Relaxed surfaces of NbInGa6Ni8 (Pm-3m)

Miller indices refer to the conventional cell with roughly a = 5.8 Å. A slab's termination, or an adsorbate's site, needn't be the most stable one. Unless it was free, the lattice is the bulk crystal's, which may come from another functional.

A (110) slab (12 Ga, 2 In, 2 Nb and 16 Ni atoms), relaxed in RPBE with the first 16 atoms held:
32
Lattice="6.0144 0 0 0 8.5056 0 0 0 21.2085" pbc="T T F"
In 3.007 0 5.652
Ga 3.007 4.253 6.024
Ga 0 0 6.09
Nb 0 4.253 6.14
Ni 1.472 2.15 6.309
Ni 4.542 2.15 6.309
Ni 1.472 6.356 6.309
Ni 4.542 6.356 6.309
Ni 1.469 4.253 8.217
Ni 4.546 4.253 8.217
Ni 1.469 0 8.316
Ni 4.546 0 8.316
Ga 0 2.126 8.266
Ga 3.007 2.126 8.266
Ga 0 6.379 8.266
Ga 3.007 6.379 8.266
Ni 1.475 2.086 10.32
Ni 4.54 2.086 10.32
Ni 1.475 6.42 10.32
Ni 4.54 6.42 10.32
Nb 0 0 10.439
Ga 3.007 0 10.366
Ga 0 4.253 10.365
In 3.007 4.253 10.459
Ni 1.588 0 12.4
Ni 4.427 0 12.4
Ga 0 2.09 12.524
Ni 1.35 4.253 12.46
Ni 4.665 4.253 12.46
Ga 0 6.415 12.524
Ga 3.007 2.129 12.689
Ga 3.007 6.377 12.689

A (110) slab (12 Ga, 2 In, 2 Nb and 16 Ni atoms), relaxed in RPBE with the first 16 atoms held:
32
Lattice="6.0144 0 0 0 8.5056 0 0 0 21.2085" pbc="T T F"
Ga 3.007 2.126 6.034
Ga 3.007 6.379 6.034
Ga 0 2.087 6.151
Ga 0 6.419 6.151
Ni 1.567 0 6.311
Ni 4.447 0 6.311
Ni 1.375 4.253 6.268
Ni 4.639 4.253 6.268
Nb 0 0 8.316
Ga 3.007 0 8.316
Ni 1.469 2.077 8.316
Ni 4.546 2.077 8.316
Ga 0 4.253 8.316
In 3.007 4.253 8.316
Ni 1.469 6.428 8.316
Ni 4.546 6.428 8.316
Ni 1.598 0 10.393
Ni 4.416 0 10.393
Ga 0 2.059 10.386
Ga 3.007 2.155 10.422
Ga 0 6.447 10.386
Ga 3.007 6.35 10.422
Ni 1.365 4.253 10.531
Ni 4.65 4.253 10.531
Ni 1.453 2.14 12.373
Ni 4.561 2.14 12.373
Ni 1.453 6.366 12.373
Ni 4.561 6.366 12.373
Ga 0 0 12.586
Nb 0 4.253 12.608
Ga 3.007 4.253 12.644
In 3.007 0 13.076

A (110) slab with C added as an adsorbate (1 C, 12 Ga, 2 In, 2 Nb and 16 Ni atoms), relaxed in RPBE with the first 16 atoms held:
33
Lattice="6.0144 0 0 0 8.5056 0 0 0 21.2085" pbc="T T F"
Ga 3.007 2.126 6.034
Ga 3.007 6.379 6.034
Ga 0 2.087 6.151
Ga 0 6.419 6.151
Ni 1.567 0 6.311
Ni 4.447 0 6.311
Ni 1.375 4.253 6.268
Ni 4.639 4.253 6.268
Nb 0 0 8.316
Ga 3.007 0 8.316
Ni 1.469 2.077 8.316
Ni 4.546 2.077 8.316
Ga 0 4.253 8.316
In 3.007 4.253 8.316
Ni 1.469 6.428 8.316
Ni 4.546 6.428 8.316
Ga 3.007 2.132 10.291
Ga 0 2.058 10.438
Ga 0 6.436 10.381
Ga 3.007 6.351 10.434
Ni 1.566 8.479 10.422
Ni 4.449 8.479 10.422
Ni 1.347 4.289 10.512
Ni 4.667 4.289 10.512
Ni 1.782 2.034 12.355
Ni 4.232 2.034 12.355
Ni 1.428 6.286 12.384
Ni 4.586 6.286 12.384
Nb 0 4.019 12.641
Ga 3.007 4.25 12.612
Ga 0 8.399 12.629
C 0 1.991 12.974
In 3.007 8.293 13.121
